Relaxed structures from a DFT study of an O vacancy in amorphous In-Ga oxide (In:Ga = 3:1)

They can include metastable forms and reference structures, such as a clean host or a free molecule. Learned potentials proposed many of the starting structures, and made any amorphous part.

A periodic cell (Ga18In54O107, charge +2), relaxed in r2SCAN:
179
Lattice="13.3577 0 0 0 13.3577 0 0 0 13.3577" pbc="T T T"
In 1.032 8.691 0.237
In 13.282 4.709 0.26
Ga 11.731 10.363 0.255
O 11.71 8.537 0.545
O 8.375 8.884 0.486
O 11.634 5.933 0.575
O 6.522 6.231 0.578
O 2.822 9.892 0.616
O 3.502 2.474 0.833
O 11.684 3.082 0.767
O 0.141 10.498 0.77
Ga 11.285 13.289 0.761
In 10.073 4.494 0.995
O 10.612 11.573 1.038
O 12.996 0.314 1.225
Ga 4.369 9.137 1.295
In 1.303 1.857 1.365
O 6.635 3.065 1.431
In 1.139 12.164 1.518
In 6.414 11.992 1.703
O 4.761 13.204 1.705
O 1.32 4.503 1.786
O 9.328 6.347 1.809
In 2.727 6.062 1.875
In 8.294 1.878 1.958
Ga 4.897 2.998 1.951
O 1.239 7.643 1.968
O 10.287 0.647 2.182
O 5.452 10.234 2.217
In 11.316 7.184 2.294
Ga 8.389 9.042 2.258
O 4.524 4.785 2.415
O 4.194 7.624 2.373
O 7.707 0.048 2.59
O 9.524 3.392 2.718
In 6.049 6.305 2.681
O 2.068 0.392 2.761
In 11.447 2.282 2.838
O 7.998 10.756 2.816
In 9.599 12.125 3.003
O 0.111 2.444 3.144
O 7.14 8.076 3.347
O 9.823 8.523 3.331
In 0.788 9.032 3.388
O 0.835 11.088 3.368
O 12.099 5.466 3.461
In 4.066 0.249 3.641
O 4.633 2.297 3.632
In 0.613 4.442 3.804
O 11.093 11.063 3.944
O 2.393 5.831 4.043
O 12.378 8.142 3.988
In 6.334 10.175 4.164
O 7.69 5.28 4.346
O 5.77 12.407 4.289
Ga 7.214 0.184 4.44
In 3.815 4.24 4.419
In 8.714 7.054 4.433
O 12.701 0.008 4.464
Ga 12.789 11.577 4.451
In 1.177 1.093 4.604
O 7.474 2.027 4.633
In 3.607 7.678 4.58
O 5.113 6.284 4.687
O 10.723 2.38 4.843
O 2.055 3.138 4.816
In 9.038 3.656 4.912
O 4.535 9.558 4.945
O 1.872 8.63 5.046
O 8.707 12.631 4.967
In 10.938 9.323 5.105
O 2.935 0.163 5.412
In 12.194 6.355 5.378
O 10.389 7.35 5.759
O 7.63 10.142 5.861
O 12.809 10.402 5.933
In 11.556 0.908 5.958
Ga 6.365 2.62 6.014
O 13.159 4.578 5.979
O 5.013 3.883 6.081
O 10.257 4.787 6.347
In 6.33 5.671 6.273
Ga 8.968 11.512 6.406
O 0.212 1.586 6.475
O 7.816 7.18 6.559
O 5.788 1.027 6.68
O 7.579 3.875 6.739
In 1.425 3.305 6.835
In 1.036 9.283 6.85
In 4.263 10.454 6.752
O 10.165 10.175 6.875
O 10.513 12.749 6.898
O 13.333 7.332 7.027
Ga 7.306 8.885 7.178
In 3.718 0.571 7.277
O 2.419 5.081 7.33
O 2.325 10.844 7.324
In 11.731 3.851 7.473
O 5.525 9.014 7.55
In 9.515 6.3 7.608
Ga 1.596 6.597 7.749
O 2.691 8.04 7.681
O 5.064 12.153 7.676
O 3.068 2.44 7.832
In 11.799 11.214 7.819
O 11.202 1.84 7.935
O 0.1 12.563 7.931
O 5.209 6.08 8.023
Ga 6.694 0.138 8.055
In 4.166 4.249 8.126
O 8.062 12.093 8.077
O 8.087 1.435 8.155
O 0.152 3.209 8.564
In 9.763 0.411 8.667
In 13.107 1.104 8.691
O 10.381 7.786 8.715
Ga 1.555 11.759 8.707
O 8.018 9.138 8.826
O 13.098 9.723 8.784
In 7.743 3.395 8.881
In 4.447 7.912 8.916
O 5.672 3.208 9.019
In 12.377 7.556 9.04
O 11.735 5.317 9.067
O 2.832 13.074 9.12
O 8.895 5.065 9.233
O 0.887 6.589 9.5
Ga 8.031 10.828 9.473
O 11.183 12.503 9.498
In 4.633 11.826 9.748
O 5.92 0.246 9.767
O 3.979 9.849 9.876
In 0.262 4.577 10.062
In 9.382 8.383 10.404
O 1.179 11.437 10.502
O 6.583 11.046 10.597
O 0.207 1.137 10.701
In 5.35 2.144 10.72
O 9.386 10.554 10.74
O 10.555 2.628 10.807
O 2.188 4.641 10.82
In 10.314 4.801 10.801
O 4.081 7.041 10.755
Ga 13.326 9.996 10.755
O 7.678 2.604 10.889
O 8.93 13.307 10.852
O 12.259 8.416 10.983
In 1.944 0.055 11.199
Ga 10.593 12.072 11.181
In 2.087 6.737 11.325
O 3.409 1.704 11.449
O 7.62 7.891 11.473
Ga 9.251 1.654 11.634
O 1.562 8.954 11.57
In 6.992 12.908 11.61
O 12.326 4.377 11.664
O 10.246 6.844 11.679
O 3.888 12.128 11.738
O 11.954 10.947 11.849
In 3.401 10.028 11.874
O 5.228 4.118 12.038
In 12.307 2.162 12.078
O 10.991 0.356 12.352
In 3.013 3.619 12.42
In 5.111 6.364 12.425
In 6.974 9.661 12.397
O 5.978 1.112 12.508
Ga 11.905 7.271 12.482
O 8.85 4.795 12.629
O 0.407 6.7 12.665
In 7.133 3.5 12.793
O 0.907 2.887 12.947
O 5.058 8.828 12.898
In 4.081 0.49 13.239
O 3.165 5.896 13.159
In 8.47 6.861 13.2
O 7.124 11.588 13.192
O 8.774 2.119 13.329
O 2.006 0.03 13.352

A periodic cell (Ga18In54O107, charge +2), relaxed in HSE06:
179
Lattice="13.3577 0 0 0 13.3577 0 0 0 13.3577" pbc="T T T"
In 1.048 8.716 0.241
Ga 11.72 10.357 0.238
In 13.273 4.704 0.258
O 8.339 8.876 0.51
O 11.642 5.932 0.588
O 6.495 6.282 0.553
O 11.683 8.538 0.553
O 2.811 9.946 0.625
O 0.134 10.508 0.706
O 3.493 2.468 0.821
O 11.666 3.087 0.766
Ga 11.295 13.277 0.752
In 10.073 4.508 0.997
O 10.616 11.569 1.033
O 13.006 0.269 1.233
Ga 4.36 9.197 1.296
In 1.272 1.795 1.355
O 6.634 3.045 1.402
In 1.152 12.125 1.502
In 6.422 11.998 1.701
O 4.769 13.203 1.689
O 1.293 4.552 1.785
O 9.336 6.353 1.784
In 8.305 1.877 1.931
Ga 4.896 3.018 1.915
In 2.71 6.082 1.874
O 1.267 7.685 1.968
O 10.304 0.633 2.176
In 11.305 7.181 2.295
Ga 8.377 9.038 2.278
O 5.441 10.266 2.254
O 4.529 4.804 2.39
O 4.177 7.664 2.361
O 7.722 0.057 2.574
In 5.99 6.382 2.63
O 9.522 3.381 2.703
O 2.065 0.368 2.754
In 11.438 2.283 2.822
O 7.997 10.757 2.825
In 9.61 12.113 2.993
O 0.104 2.438 3.126
O 9.81 8.505 3.349
O 0.81 11.043 3.333
O 7.141 8.06 3.351
In 0.795 9 3.429
O 12.114 5.483 3.477
In 4.071 0.267 3.614
O 4.615 2.311 3.588
In 0.608 4.439 3.788
O 11.095 11.057 3.943
O 2.421 5.833 4.031
O 12.373 8.136 3.989
In 6.323 10.224 4.187
O 5.779 12.444 4.276
Ga 7.24 0.19 4.418
In 3.819 4.232 4.381
O 7.763 5.262 4.422
Ga 12.795 11.561 4.438
In 8.705 7.058 4.458
O 12.741 13.345 4.498
In 1.19 1.1 4.593
In 3.632 7.683 4.572
O 7.482 2.021 4.665
O 5.144 6.3 4.658
O 10.722 2.36 4.825
O 2.044 3.159 4.798
In 9.058 3.642 4.93
O 8.708 12.61 4.949
O 4.56 9.55 4.991
O 1.895 8.609 5.068
In 10.943 9.315 5.098
O 2.954 0.195 5.387
In 12.195 6.353 5.387
O 10.398 7.339 5.765
O 7.615 10.143 5.873
O 12.822 10.389 5.923
In 11.586 0.918 5.95
Ga 6.372 2.616 6.033
O 5.023 3.887 6.035
O 13.154 4.583 5.982
In 6.346 5.665 6.249
O 10.256 4.761 6.386
Ga 8.964 11.512 6.399
O 0.232 1.598 6.467
O 7.819 7.18 6.576
O 5.788 1.043 6.731
In 1.433 3.316 6.82
O 7.557 3.866 6.779
O 10.183 10.195 6.846
In 4.25 10.416 6.802
In 1.032 9.269 6.86
O 10.521 12.769 6.875
O 13.34 7.327 7.044
Ga 7.299 8.883 7.187
In 3.721 0.557 7.262
O 2.311 10.825 7.331
O 2.407 5.072 7.379
In 11.75 3.859 7.492
In 9.509 6.284 7.615
O 5.526 9 7.591
O 2.684 8.038 7.722
O 5.038 12.14 7.675
O 3.088 2.439 7.776
Ga 1.597 6.596 7.778
In 11.802 11.225 7.798
O 11.237 1.841 7.93
O 0.09 12.574 7.941
O 5.202 6.073 7.984
Ga 6.71 0.149 8.077
In 4.188 4.235 8.071
O 8.063 12.099 8.07
O 8.103 1.439 8.197
In 9.785 0.417 8.632
O 0.174 3.22 8.562
In 13.141 1.123 8.676
O 10.381 7.746 8.737
Ga 1.547 11.763 8.7
O 8.046 9.157 8.812
O 13.076 9.725 8.779
In 7.726 3.402 8.899
In 4.444 7.889 8.934
In 12.377 7.556 9.05
O 5.657 3.244 9.066
O 11.747 5.305 9.083
O 2.82 13.075 9.104
O 8.904 5.049 9.242
O 0.88 6.585 9.521
Ga 8.034 10.836 9.474
O 11.145 12.479 9.473
In 4.631 11.827 9.746
O 5.915 0.241 9.768
O 3.996 9.85 9.883
In 0.261 4.579 10.064
In 9.388 8.392 10.402
O 1.165 11.435 10.49
O 6.59 11.062 10.595
O 0.213 1.141 10.688
In 5.329 2.127 10.72
Ga 13.318 9.999 10.749
O 9.38 10.551 10.74
O 10.552 2.646 10.824
In 10.322 4.811 10.804
O 4.079 7.024 10.771
O 7.669 2.601 10.891
O 2.143 4.648 10.888
O 8.932 13.305 10.87
O 12.281 8.409 10.986
In 1.936 0.042 11.194
Ga 10.584 12.07 11.166
In 2.076 6.741 11.349
O 3.393 1.698 11.445
O 7.653 7.924 11.479
Ga 9.245 1.656 11.616
O 1.584 8.953 11.585
In 6.999 12.906 11.611
O 12.336 4.369 11.666
O 10.257 6.842 11.68
O 3.86 12.136 11.715
O 11.93 10.933 11.829
In 3.409 10.039 11.873
In 12.301 2.163 12.064
O 5.222 4.093 12.065
O 11.021 0.353 12.346
In 2.977 3.583 12.428
In 5.081 6.275 12.416
In 6.974 9.668 12.405
O 5.953 1.088 12.481
Ga 11.908 7.277 12.496
O 8.838 4.797 12.647
O 0.405 6.719 12.689
In 7.143 3.481 12.779
O 5.048 8.927 12.906
O 0.882 2.864 12.977
In 4.071 0.48 13.234
O 3.155 5.902 13.174
In 8.463 6.871 13.196
O 7.111 11.593 13.192
O 2.006 0.013 13.345
O 8.755 2.087 13.309

A periodic cell (Ga18In54O107, charge +2), relaxed in r2SCAN:
179
Lattice="13.3577 0 0 0 13.3577 0 0 0 13.3577" pbc="T T T"
O 8.668 2.201 0.032
O 2.047 13.33 0.06
In 13.29 4.754 0.232
In 1.062 8.69 0.192
Ga 11.789 10.359 0.212
O 11.594 5.953 0.544
O 11.666 8.54 0.453
O 8.35 8.763 0.454
O 6.514 5.955 0.614
O 2.867 9.881 0.569
O 11.691 3.093 0.88
O 0.159 10.425 0.878
Ga 11.374 13.221 0.872
O 3.49 2.446 0.999
O 10.667 11.524 1.038
In 10.098 4.467 1.114
Ga 4.43 9.099 1.216
In 1.283 1.757 1.349
O 13.08 0.162 1.403
O 6.498 3.024 1.544
In 6.479 11.927 1.551
In 1.251 12.038 1.597
O 1.372 4.446 1.658
O 4.79 13.101 1.706
In 2.714 6.096 1.89
O 1.189 7.611 1.898
In 8.184 1.858 2.013
O 9.364 6.295 1.983
O 4.286 7.516 2.099
O 5.508 10.204 2.136
O 10.288 0.593 2.201
Ga 4.81 3.019 2.227
Ga 8.403 9.025 2.221
In 11.413 7.231 2.254
O 7.687 13.316 2.575
O 4.38 4.761 2.714
In 5.931 6.305 2.746
O 9.482 3.331 2.809
O 8.016 10.732 2.759
O 2.134 0.344 2.861
In 11.398 2.223 2.924
In 9.628 12.06 3.007
O 0.093 2.341 3.141
O 7.149 8.063 3.312
O 9.868 8.527 3.26
O 12.084 5.42 3.397
In 1.006 8.87 3.467
O 0.956 10.966 3.461
In 4.123 0.203 3.622
In 0.557 4.337 3.65
O 4.861 2.142 3.88
O 1.954 5.886 3.975
O 12.459 8.13 3.976
O 11.123 11.009 3.951
In 6.323 10.106 4.089
O 7.433 5.262 4.201
In 8.778 6.848 4.151
Ga 7.239 0.07 4.428
O 7.501 1.916 4.497
Ga 12.837 11.459 4.452
O 5.728 12.359 4.457
In 1.19 1.042 4.641
O 12.759 13.252 4.576
In 3.484 4.737 4.714
O 2.046 3.103 4.809
O 4.863 6.508 4.841
O 4.362 9.914 4.754
O 10.704 2.235 4.916
In 8.953 3.477 4.983
O 8.733 12.55 4.978
In 10.909 9.242 5.081
O 1.909 8.558 5.216
In 12.324 6.347 5.294
Ga 6.041 2.586 5.527
O 3.072 13.32 5.546
O 10.4 7.177 5.596
In 3.851 8.092 5.698
O 7.582 10.113 5.8
In 11.537 0.764 6.036
O 4.859 3.946 6.019
O 13.023 4.512 6.046
O 12.762 10.341 5.971
In 4.019 11.391 6.088
In 6.305 5.622 6.156
O 10.092 4.591 6.396
O 7.798 7.115 6.37
O 0.245 1.544 6.498
O 7.394 3.755 6.534
Ga 8.924 11.441 6.452
O 5.756 1.152 6.65
In 1.326 3.352 6.805
In 0.999 9.301 6.922
O 10.12 10.073 6.864
O 13.273 7.304 7.033
Ga 7.12 8.765 6.959
O 10.441 12.666 7.017
O 2.436 5.152 7.062
O 5.287 8.821 7.098
O 2.367 10.844 7.291
In 3.786 0.823 7.407
In 9.453 6.265 7.435
In 11.631 3.772 7.518
O 5.072 12.281 7.636
Ga 1.53 6.561 7.716
O 2.705 7.958 7.661
In 11.746 11.13 7.843
O 2.942 2.585 7.908
O 0.038 12.523 7.909
Ga 6.681 0.2 8.026
O 11.214 1.731 8.012
O 5.219 6.106 7.96
O 8.121 1.409 8.148
In 4.147 4.325 8.104
O 8.02 11.986 8.127
O 0.136 3.165 8.632
Ga 1.574 11.812 8.614
In 13.174 1.087 8.652
In 7.623 3.395 8.721
O 10.233 7.713 8.654
O 7.563 8.901 8.718
O 13.098 9.635 8.751
In 9.718 0.306 8.852
In 4.52 8.001 8.883
O 5.572 3.181 8.989
In 12.251 7.489 9.022
O 11.683 5.265 9.091
O 2.775 13.178 9.079
O 8.797 5.086 9.153
Ga 7.851 10.589 9.41
O 0.869 6.542 9.46
In 4.596 11.834 9.643
O 11.161 12.336 9.589
O 5.846 0.326 9.716
O 3.996 9.841 9.821
In 0.216 4.589 10.092
In 8.909 7.914 10.231
O 1.208 11.41 10.39
O 6.441 11.08 10.491
O 4.086 7.029 10.67
Ga 0.113 9.858 10.684
O 8.822 0.209 10.834
O 13.324 0.679 10.762
In 5.367 2.219 10.79
In 10.213 4.786 10.782
O 10.47 2.662 10.903
O 7.551 2.895 10.91
O 2.122 4.595 10.889
O 12.324 8.346 10.935
O 8.814 9.914 10.855
Ga 11.994 12.627 11.166
In 2.029 13.346 11.232
In 2.126 6.693 11.313
O 3.377 1.716 11.538
O 1.641 8.924 11.53
In 6.989 12.878 11.503
Ga 8.971 1.864 11.614
O 10.168 6.802 11.612
O 7.272 7.46 11.561
O 12.279 4.397 11.691
O 3.846 12.129 11.662
In 3.493 10.011 11.833
O 12.307 10.943 11.843
O 5.152 4.089 12.056
In 12.199 2.274 12.193
In 7.133 9.609 12.245
In 5.222 6.516 12.358
Ga 11.848 7.268 12.413
O 11.27 0.389 12.473
O 5.991 1.049 12.496
In 3.033 3.668 12.532
O 0.398 6.701 12.626
O 8.895 4.775 12.746
O 5.138 8.859 12.807
O 0.831 2.793 12.927
In 7.021 3.704 12.978
O 3.227 5.914 13.138
O 7.178 11.536 13.068
In 4.12 0.534 13.288
In 8.426 6.757 13.29

A periodic cell (Ga18In54O107, charge +2), relaxed in HSE06:
179
Lattice="13.3577 0 0 0 13.3577 0 0 0 13.3577" pbc="T T T"
O 8.623 2.192 0.021
O 2.055 13.309 0.064
In 13.296 4.763 0.212
In 1.096 8.702 0.189
Ga 11.797 10.351 0.18
O 11.661 8.54 0.459
O 8.348 8.755 0.468
O 2.902 9.869 0.538
O 6.508 5.977 0.597
O 11.607 5.954 0.565
O 0.183 10.444 0.788
O 11.647 3.099 0.899
Ga 11.385 13.202 0.866
O 3.477 2.448 1.005
O 10.688 11.509 1.03
In 10.096 4.49 1.147
Ga 4.458 9.112 1.211
In 1.271 1.709 1.336
O 13.086 0.134 1.412
O 6.484 3.036 1.535
In 6.482 11.939 1.548
O 1.381 4.497 1.62
In 1.242 12.022 1.593
O 4.796 13.109 1.695
In 2.729 6.121 1.883
O 1.243 7.656 1.9
In 8.166 1.879 1.996
O 9.376 6.303 2.003
O 4.316 7.521 2.081
O 10.312 0.573 2.198
Ga 4.8 3.033 2.229
Ga 8.405 9.036 2.231
O 5.5 10.232 2.155
In 11.403 7.232 2.261
O 7.7 13.335 2.549
O 4.374 4.772 2.723
O 8.023 10.75 2.746
O 9.466 3.322 2.829
In 5.93 6.319 2.754
O 2.134 0.334 2.868
In 11.389 2.214 2.916
In 9.646 12.053 3
O 0.087 2.346 3.113
O 7.149 8.092 3.317
O 9.866 8.528 3.27
O 12.103 5.414 3.412
O 0.922 10.922 3.418
In 1.002 8.834 3.504
In 4.129 0.202 3.609
In 0.57 4.344 3.586
O 4.866 2.13 3.865
O 1.942 5.891 3.953
O 12.454 8.106 3.982
O 11.127 11.003 3.953
In 6.331 10.135 4.096
O 7.371 5.33 4.171
In 8.762 6.861 4.152
Ga 7.258 0.065 4.395
Ga 12.842 11.448 4.445
O 5.742 12.378 4.428
O 7.5 1.905 4.516
In 1.188 1.064 4.625
O 12.794 13.236 4.601
In 3.464 4.765 4.712
O 2.014 3.132 4.795
O 4.399 9.93 4.815
O 10.71 2.193 4.903
O 4.823 6.526 4.861
In 8.975 3.413 5.021
O 8.734 12.531 4.957
In 10.917 9.233 5.077
O 1.931 8.588 5.237
In 12.301 6.319 5.306
Ga 6.031 2.578 5.518
O 3.082 13.322 5.538
O 10.388 7.161 5.588
In 3.862 8.114 5.733
O 7.578 10.107 5.806
In 11.571 0.761 6.043
O 4.856 3.952 5.978
O 12.77 10.333 5.965
O 12.997 4.528 6.115
In 6.29 5.633 6.134
In 3.977 11.41 6.101
O 10.087 4.565 6.409
O 7.794 7.1 6.39
Ga 8.924 11.441 6.442
O 0.256 1.547 6.492
O 7.384 3.763 6.508
O 5.738 1.173 6.676
In 1.308 3.361 6.795
O 10.139 10.089 6.841
In 0.987 9.293 6.934
O 13.276 7.299 7.04
Ga 7.131 8.759 6.971
O 10.445 12.68 7.005
O 2.431 5.144 7.058
O 5.307 8.772 7.139
O 2.344 10.84 7.298
In 3.776 0.816 7.408
In 9.434 6.24 7.436
In 11.625 3.775 7.558
O 5.05 12.284 7.635
Ga 1.529 6.55 7.717
O 2.7 7.948 7.673
In 11.747 11.141 7.832
O 2.943 2.585 7.861
O 0.027 12.534 7.913
Ga 6.675 0.215 8.032
O 11.227 1.733 8.015
In 4.162 4.296 8.049
O 5.212 6.076 7.952
O 8.022 12 8.113
O 8.12 1.419 8.157
O 0.151 3.155 8.646
Ga 1.56 11.818 8.616
In 13.179 1.092 8.655
In 7.599 3.393 8.72
O 10.243 7.656 8.665
O 7.635 8.927 8.705
O 13.082 9.632 8.744
In 9.715 0.308 8.834
In 4.503 7.969 8.893
O 5.561 3.188 9.008
In 12.261 7.467 9.023
O 8.82 5.031 9.137
O 11.691 5.246 9.12
O 2.767 13.175 9.071
Ga 7.86 10.608 9.405
O 0.877 6.505 9.461
In 4.601 11.828 9.639
O 11.148 12.344 9.574
O 5.837 0.326 9.711
O 4.036 9.827 9.827
In 0.213 4.568 10.105
In 8.954 7.957 10.244
O 1.202 11.398 10.381
O 6.455 11.098 10.479
O 13.342 0.652 10.741
O 4.081 7.021 10.685
Ga 0.111 9.847 10.675
O 8.809 0.232 10.819
In 5.357 2.214 10.799
In 10.215 4.795 10.785
O 10.456 2.687 10.947
O 7.528 2.912 10.915
O 12.336 8.323 10.925
O 8.824 9.943 10.856
O 2.064 4.593 10.991
Ga 12.005 12.625 11.143
In 2.031 13.333 11.229
In 2.121 6.685 11.329
O 1.649 8.916 11.524
In 6.995 12.877 11.496
O 3.364 1.711 11.552
Ga 8.942 1.883 11.606
O 10.179 6.795 11.616
O 7.314 7.494 11.553
O 3.825 12.113 11.636
O 12.282 4.396 11.702
In 3.503 10 11.818
O 12.279 10.928 11.801
O 5.14 4.055 12.075
In 12.16 2.288 12.235
In 7.162 9.617 12.249
In 5.209 6.563 12.384
Ga 11.858 7.27 12.425
O 11.305 0.378 12.472
O 5.966 1.017 12.473
In 3.05 3.663 12.559
O 0.402 6.722 12.645
O 8.89 4.784 12.788
O 5.169 8.866 12.805
O 0.776 2.764 12.964
In 7.013 3.723 12.978
O 3.248 5.943 13.145
O 7.156 11.537 13.063
In 4.111 0.533 13.287
In 8.418 6.764 13.286

A periodic cell (Ga18In54O107, charge +2), relaxed in r2SCAN:
179
Lattice="13.3577 0 0 0 13.3577 0 0 0 13.3577" pbc="T T T"
O 8.716 2.169 0.013
O 2.066 0.014 0.069
In 13.266 4.667 0.232
In 1.013 8.715 0.223
Ga 11.758 10.358 0.187
O 11.804 8.531 0.504
O 8.379 8.834 0.462
O 0.189 10.588 0.531
O 11.616 5.927 0.553
O 6.547 6.101 0.59
O 2.831 9.918 0.64
O 11.678 3.062 0.821
Ga 11.36 13.232 0.788
O 3.529 2.452 1.03
O 10.644 11.523 1.03
In 10.089 4.483 1.076
O 13.061 0.201 1.339
Ga 4.391 9.112 1.257
In 1.3 1.774 1.386
O 6.549 3.067 1.532
In 1.241 12.048 1.545
In 6.48 11.905 1.605
O 1.323 4.439 1.72
O 4.785 13.061 1.713
In 2.676 6.067 1.924
O 9.369 6.329 1.937
O 1.175 7.612 1.902
In 8.219 1.866 2.006
O 4.26 7.494 2.083
O 10.294 0.595 2.167
Ga 4.858 3.045 2.234
Ga 8.44 9.023 2.234
O 5.523 10.167 2.179
In 11.444 7.209 2.269
O 7.685 13.335 2.558
O 4.421 4.785 2.742
O 9.492 3.356 2.781
In 5.944 6.356 2.765
O 8.037 10.732 2.784
O 2.15 0.325 2.862
In 11.414 2.232 2.856
In 9.657 12.071 2.987
O 0.102 2.34 3.165
O 7.187 8.07 3.343
O 9.91 8.525 3.268
O 0.899 10.862 3.319
O 12.056 5.431 3.42
In 4.147 0.209 3.624
In 1.082 8.766 3.556
In 0.538 4.344 3.709
O 4.916 2.137 3.874
O 11.14 11.011 3.945
O 1.951 5.922 4
O 12.495 8.117 4.017
In 6.384 10.102 4.134
O 7.485 5.288 4.24
In 8.826 6.862 4.171
Ga 7.257 0.094 4.409
Ga 12.874 11.431 4.402
O 7.536 1.932 4.527
O 5.757 12.37 4.46
O 12.839 13.223 4.529
In 1.238 1.046 4.635
In 3.503 4.79 4.745
O 2.094 3.12 4.801
O 10.742 2.277 4.864
O 4.908 6.546 4.884
O 4.462 9.9 4.868
O 8.75 12.563 4.932
In 8.987 3.514 4.978
In 10.951 9.26 5.095
In 12.297 6.357 5.323
O 2.028 8.625 5.292
Ga 6.067 2.6 5.545
O 10.403 7.231 5.643
O 3.104 13.311 5.558
In 3.957 8.11 5.848
O 7.638 10.115 5.839
In 11.638 0.816 5.951
O 4.894 3.97 6.025
O 13.069 4.525 5.983
O 12.825 10.356 5.956
In 4.039 11.408 6.134
In 6.352 5.641 6.197
O 10.132 4.67 6.377
Ga 8.977 11.469 6.396
O 0.305 1.529 6.482
O 7.823 7.138 6.492
O 7.427 3.765 6.555
O 5.741 1.183 6.685
In 1.361 3.349 6.791
O 10.174 10.127 6.864
O 10.515 12.715 6.891
O 2.482 5.159 7.027
O 13.344 7.322 7.035
In 1.036 9.331 6.968
Ga 7.232 8.818 7.089
O 5.401 8.836 7.273
In 3.771 0.811 7.439
O 2.413 10.851 7.379
In 11.662 3.833 7.493
In 9.482 6.299 7.53
Ga 1.591 6.562 7.713
O 2.766 7.963 7.737
O 5.107 12.287 7.68
In 11.792 11.195 7.811
O 11.248 1.792 7.915
O 2.964 2.592 7.927
O 0.095 12.55 7.938
Ga 6.68 0.214 8.02
O 5.219 6.11 7.995
O 8.055 12.109 8.034
In 4.171 4.319 8.115
O 8.109 1.441 8.173
O 0.132 3.222 8.539
In 9.774 0.405 8.657
In 13.147 1.102 8.696
In 7.648 3.404 8.749
O 10.362 7.768 8.664
Ga 1.584 11.811 8.703
O 7.866 9.097 8.778
O 13.109 9.696 8.778
O 5.603 3.205 9.035
In 12.36 7.487 9.032
In 4.558 7.98 8.998
O 11.719 5.294 9.095
O 2.835 13.147 9.131
O 8.873 5.019 9.16
Ga 7.993 10.808 9.386
O 0.916 6.511 9.455
O 11.172 12.49 9.489
In 4.634 11.814 9.69
O 5.912 0.295 9.76
O 4.053 9.83 9.922
In 0.257 4.526 10.093
In 9.333 8.357 10.338
O 6.566 11.051 10.533
O 1.213 11.425 10.492
O 0.245 1.133 10.7
Ga 13.344 9.979 10.736
O 9.343 10.532 10.653
In 5.383 2.197 10.799
O 10.501 2.607 10.823
In 10.265 4.778 10.783
O 4.101 6.985 10.766
O 7.613 2.725 10.906
O 2.169 4.59 10.864
O 12.311 8.366 10.946
O 8.941 13.352 10.897
Ga 10.572 12.084 11.171
In 1.984 0.062 11.254
In 2.097 6.695 11.321
O 7.609 7.846 11.445
O 3.435 1.723 11.556
Ga 9.104 1.749 11.627
O 10.24 6.841 11.637
O 1.593 8.924 11.562
In 6.979 12.889 11.556
O 12.295 4.311 11.668
O 3.882 12.149 11.701
O 11.89 10.874 11.758
In 3.388 10.064 11.884
In 12.272 2.112 12.068
O 5.195 4.099 12.098
In 6.984 9.631 12.324
O 11.094 0.289 12.382
Ga 11.914 7.241 12.442
O 6.019 1.069 12.543
In 3.001 3.621 12.533
In 5.075 6.376 12.505
O 0.402 6.647 12.627
O 8.884 4.802 12.691
O 5.064 8.85 12.842
In 7.088 3.607 12.917
O 0.887 2.802 12.964
O 7.201 11.54 13.11
O 3.142 5.816 13.189
In 8.464 6.833 13.203
In 4.132 0.533 13.309
